Relaxed surfaces of Ni2Pt (Cmcm)

Miller indices refer to the conventional cell with roughly a = 3.6 Å, b = 11.0 Å, c = 3.7 Å. A slab's termination, or an adsorbate's site, needn't be the most stable one. Unless it was free, the lattice is the bulk crystal's, which may come from another functional.

A (131) slab with O added as an adsorbate (Ni40OPt20, net moment 43 μB), relaxed in r2SCAN with the first 36 atoms held:
61
Lattice="3.7899 6.7385 0 -6.5613 6.7385 0 0 0 22.748" pbc="T T F"
Ni -0.795 2.598 5.901
Pt -4.728 4.888 5.911
Ni -2.12 4.9 5.943
Pt 0.448 4.888 5.911
Ni -6.039 7.062 5.908
Ni -3.428 7.069 5.927
Ni -0.864 7.062 5.908
Ni 1.747 7.069 5.927
Pt -4.781 9.272 5.873
Ni -2.18 9.337 5.901
Pt 0.394 9.272 5.873
Ni -3.506 11.639 5.943
Pt -0.728 1.058 7.987
Pt -2.057 3.389 8.05
Ni 0.532 3.391 8.015
Ni -3.371 5.582 8
Ni -0.799 5.604 8.009
Ni 1.804 5.582 8
Ni -4.703 7.811 7.981
Pt -2.114 7.797 7.987
Ni 0.473 7.811 7.981
Pt -3.442 10.128 8.05
Ni -0.854 10.13 8.015
Ni -2.185 12.343 8.009
Ni -0.722 4.104 10.096
Pt -4.64 6.308 10.081
Ni -2.054 6.301 10.066
Pt 0.535 6.308 10.081
Ni 3.122 6.301 10.066
Ni -2.108 10.842 10.096
Pt 0.606 1.92 10.167
Ni -3.312 4.125 10.152
Ni 1.863 4.125 10.152
Ni -3.366 8.666 10.182
Pt -0.78 8.659 10.167
Ni 1.809 8.666 10.182
Ni -0.671 2.637 12.239
Ni -4.573 4.83 12.222
Pt -1.977 4.845 12.185
Ni 0.606 4.833 12.222
Ni -4.632 9.349 12.243
Ni 0.557 9.36 12.233
Pt -3.37 11.554 12.208
Ni -5.889 7.157 12.279
Pt -3.307 7.178 12.281
Ni -0.729 7.169 12.284
Pt 1.867 7.161 12.252
Ni -2.052 9.372 12.25
Ni -0.625 1.139 14.316
Ni -1.918 3.306 14.3
Pt 0.623 3.35 14.314
Ni -3.237 5.565 14.333
Ni 1.926 5.616 14.338
Ni 0.622 7.887 14.332
Pt -0.653 10.078 14.316
Pt -0.634 5.697 14.365
Ni -1.961 7.843 14.424
Ni -4.624 7.869 14.408
Ni -3.313 10.114 14.368
Pt -2.036 12.415 14.362
O -3.301 8.62 15.411

A (131) slab with O added as an adsorbate (Ni40OPt20, net moment 43.2 μB), relaxed in r2SCAN with the first 36 atoms held:
61
Lattice="3.7899 6.7385 0 -6.5613 6.7385 0 0 0 22.748" pbc="T T F"
Ni -0.795 2.598 5.901
Pt -4.728 4.888 5.911
Ni -2.12 4.9 5.943
Pt 0.448 4.888 5.911
Ni -6.039 7.062 5.908
Ni -3.428 7.069 5.927
Ni -0.864 7.062 5.908
Ni 1.747 7.069 5.927
Pt -4.781 9.272 5.873
Ni -2.18 9.337 5.901
Pt 0.394 9.272 5.873
Ni -3.506 11.639 5.943
Pt -0.728 1.058 7.987
Pt -2.057 3.389 8.05
Ni 0.532 3.391 8.015
Ni -3.371 5.582 8
Ni -0.799 5.604 8.009
Ni 1.804 5.582 8
Ni -4.703 7.811 7.981
Pt -2.114 7.797 7.987
Ni 0.473 7.811 7.981
Pt -3.442 10.128 8.05
Ni -0.854 10.13 8.015
Ni -2.185 12.343 8.009
Ni -0.722 4.104 10.096
Pt -4.64 6.308 10.081
Ni -2.054 6.301 10.066
Pt 0.535 6.308 10.081
Ni 3.122 6.301 10.066
Ni -2.108 10.842 10.096
Pt 0.606 1.92 10.167
Ni -3.312 4.125 10.152
Ni 1.863 4.125 10.152
Ni -3.366 8.666 10.182
Pt -0.78 8.659 10.167
Ni 1.809 8.666 10.182
Ni -0.667 2.647 12.24
Ni -4.567 4.832 12.227
Pt -1.995 4.842 12.204
Ni 0.609 4.826 12.218
Ni -4.627 9.344 12.239
Ni 0.558 9.358 12.231
Pt -3.36 11.572 12.178
Ni -5.89 7.164 12.279
Pt -3.306 7.176 12.272
Ni -0.724 7.164 12.281
Pt 1.866 7.164 12.261
Ni -2.047 9.371 12.251
Ni -0.615 1.15 14.324
Ni -1.909 3.31 14.301
Pt 0.678 3.311 14.323
Ni 1.942 5.616 14.341
Ni 0.638 7.889 14.344
Ni -3.308 10.102 14.293
Pt -0.675 10.058 14.319
Ni -3.223 5.587 14.43
Pt -0.583 5.66 14.351
Ni -4.575 7.9 14.426
Ni -1.953 7.89 14.425
Pt -2.067 12.394 14.353
O -3.265 7.111 15.449
